Relaxed crystal structures

BaHg3Se4 (I222), relaxed in r2SCAN+rVV10:
{"group": "I222", "cell": {"a": 7.105, "b": 8.074, "c": 8.173}, "sites": [["Ba", "2a", 0, 0, 0], ["Hg", "2c", 0, 0, 0.5], ["Hg", "4j", 0.5, 0, 0.3075], ["Se", "8k", 0.2261, 0.1901, 0.3146]]}

BaPbAu2Se4 (I222), relaxed in r2SCAN+rVV10:
{"group": "I222", "cell": {"a": 6.945, "b": 8.021, "c": 8.398}, "sites": [["Ba", "2a", 0, 0, 0], ["Pb", "2c", 0, 0, 0.5], ["Au", "4j", 0.5, 0, 0.3227], ["Se", "8k", 0.2237, 0.1878, 0.3136]]}

Tl2BaHgSe4 (I222), relaxed in r2SCAN+rVV10:
{"group": "I222", "cell": {"a": 7.927, "b": 7.847, "c": 7.152}, "sites": [["Ba", "2a", 0, 0, 0], ["Tl", "2c", 0, 0, 0.5], ["Hg", "2d", 0, 0.5, 0], ["Tl", "2b", 0.5, 0, 0], ["Se", "8k", 0.1826, 0.6817, 0.253]]}

Tl2BaSnSe4 (I-42m), relaxed in r2SCAN+rVV10:
{"group": "I-42m", "cell": {"a": 7.809, "c": 7.888}, "sites": [["Sn", "2a", 0, 0, 0], ["Ba", "2b", 0, 0, 0.5], ["Tl", "4c", 0, 0.5, 0], ["Se", "8i", 0.1891, 0.1891, 0.1885]]}

Tl2BaPbSe4 (I222), relaxed in r2SCAN+rVV10:
{"group": "I222", "cell": {"a": 7.904, "b": 7.855, "c": 7.43}, "sites": [["Tl", "2a", 0, 0, 0], ["Pb", "2c", 0, 0, 0.5], ["Ba", "2d", 0, 0.5, 0], ["Tl", "2b", 0.5, 0, 0], ["Se", "8k", 0.1943, 0.1935, 0.2207]]}
